Relaxed surfaces of GaTe2Nd (Cmcm)

Miller indices refer to the conventional cell with roughly a = 4.3 Å, b = 26.7 Å, c = 4.3 Å. A slab's termination, or an adsorbate's site, needn't be the most stable one. Unless it was free, the lattice is the bulk crystal's, which may come from another functional.

A (010) slab (2 Ga, 2 Nd and 4 Te atoms), relaxed in r2SCAN+rVV10:
8
Lattice="4.3487 0 0 0 4.3896 0 0 0 26.3258" pbc="T T F"
Te 1.087 0 7.644
Nd 3.262 2.195 8.636
Te 1.087 2.195 10.977
Ga 1.087 0 12.626
Ga 3.262 0 13.7
Te 3.262 2.195 15.348
Nd 1.087 2.195 17.69
Te 3.262 0 18.682

A (111) slab (8 Ga, 8 Nd and 16 Te atoms), relaxed in r2SCAN+rVV10:
32
Lattice="6.179 0 0 -1.5592 13.3311 0 0 0 26.7644" pbc="T T F"
Te 3.42 10.899 7.857
Te 2.18 4.86 8.424
Ga 1.447 12.506 8.611
Nd 5.293 4.444 8.784
Te -0.87 7.557 8.805
Nd 2.232 8.127 9.189
Ga -0.868 12.086 9.431
Te 4.02 1.515 9.683
Te 0.755 10.359 10.956
Ga 3.992 13.156 11.178
Nd 2.359 3.729 11.508
Te 5.445 4.546 11.761
Te 2.328 6.968 12.041
Nd -0.774 7.809 12.073
Ga 2.423 11.874 12.557
Te 0.932 1.21 12.861
Te 3.861 9.973 13.904
Ga 0.811 12.641 14.208
Nd 5.567 3.374 14.691
Te 2.465 4.215 14.723
Te -0.652 6.637 15.004
Nd 2.434 7.454 15.256
Ga -0.758 11.358 15.586
Te 4.038 0.824 15.808
Te 0.773 9.668 17.082
Ga 4.102 12.428 17.333
Nd 2.561 3.056 17.575
Te 5.663 3.626 17.96
Nd -0.5 6.74 17.98
Ga 1.787 12.008 18.153
Te 2.613 6.323 18.341
Te 1.373 0.284 18.907

A (101) slab (14 Ga, 14 Nd and 28 Te atoms), relaxed in r2SCAN+rVV10:
56
Lattice="6.179 0 0 0 26.4826 0 0 0 24.7881" pbc="T T F"
Te 2.672 18.353 7.534
Te 5.761 21.371 7.534
Te 2.751 1.988 7.8
Te 5.84 11.253 7.8
Nd 5.728 18.231 7.998
Nd 2.638 21.493 7.998
Ga 4.755 0.344 8.401
Ga 1.666 12.897 8.401
Te 0.793 5.355 9.184
Te 3.883 7.886 9.184
Te 0.682 15.39 9.215
Te 3.771 24.334 9.215
Ga 0.889 0.648 9.271
Ga 3.979 12.593 9.271
Nd 3.883 4.621 9.412
Nd 0.793 8.621 9.412
Nd 2.373 17.765 10.764
Nd 5.462 21.959 10.764
Te 5.422 2.207 10.942
Te 2.332 11.035 10.942
Ga 5.346 13.843 10.866
Te 5.464 18.667 10.938
Te 2.375 21.057 10.938
Ga 2.256 25.881 10.866
Ga 3.826 0.512 12.394
Nd 0.736 4.644 12.394
Te 3.826 5.387 12.394
Te 0.736 7.854 12.394
Nd 3.826 8.597 12.394
Ga 0.736 12.73 12.394
Te 3.826 15.449 12.394
Te 0.736 24.274 12.394
Te 2.23 2.207 13.846
Te 5.32 11.035 13.846
Ga 2.306 13.843 13.922
Te 2.187 18.667 13.85
Te 5.277 21.057 13.85
Ga 5.395 25.881 13.922
Nd 5.279 17.765 14.024
Nd 2.189 21.959 14.024
Nd 3.769 4.621 15.376
Nd 0.679 8.621 15.376
Ga 0.583 0.648 15.517
Ga 3.673 12.593 15.517
Te 0.679 5.355 15.604
Te 3.769 7.886 15.604
Te 0.791 15.39 15.573
Te 3.88 24.334 15.573
Ga 2.897 0.344 16.387
Ga 5.986 12.897 16.387
Nd 1.924 18.231 16.79
Nd 5.014 21.493 16.79
Te 4.901 1.988 16.988
Te 1.811 11.253 16.988
Te 4.98 18.353 17.254
Te 1.89 21.371 17.254

A (131) slab (8 Ga, 8 Nd and 16 Te atoms), relaxed in r2SCAN+rVV10:
32
Lattice="6.179 0 0 1.5014 14.0287 0 0 0 26.0793" pbc="T T F"
Te 2.162 1.667 8.07
Nd 5.247 1.098 8.334
Te 4.018 7.656 8.626
Ga 3.037 10.127 8.572
Te 5.228 12.075 8.601
Te 5.381 4.157 8.928
Nd 2.322 4.742 9.393
Ga 6.954 10.298 9.621
Ga 5.565 8.539 10.641
Nd 3.875 13.97 10.894
Te 5.47 0.685 11.272
Te 0.925 6.553 11.583
Te 2.419 11.217 11.664
Te 2.407 3.035 11.963
Nd 5.494 3.853 12.161
Ga 4.022 9.132 12.466
Ga 2.388 7.7 13.613
Nd 7.095 12.98 13.918
Te 4.003 13.797 14.116
Te 3.991 5.615 14.415
Te 5.485 10.279 14.496
Te 5.618 2.119 14.808
Nd 2.535 2.862 15.186
Ga 7.024 8.293 15.438
Ga 5.635 6.534 16.459
Nd 4.088 12.09 16.686
Te 7.208 12.675 17.151
Te 1.182 4.757 17.479
Ga 3.373 6.705 17.508
Te 2.392 9.176 17.453
Nd 5.841 1.705 17.746
Te 2.747 1.137 18.009
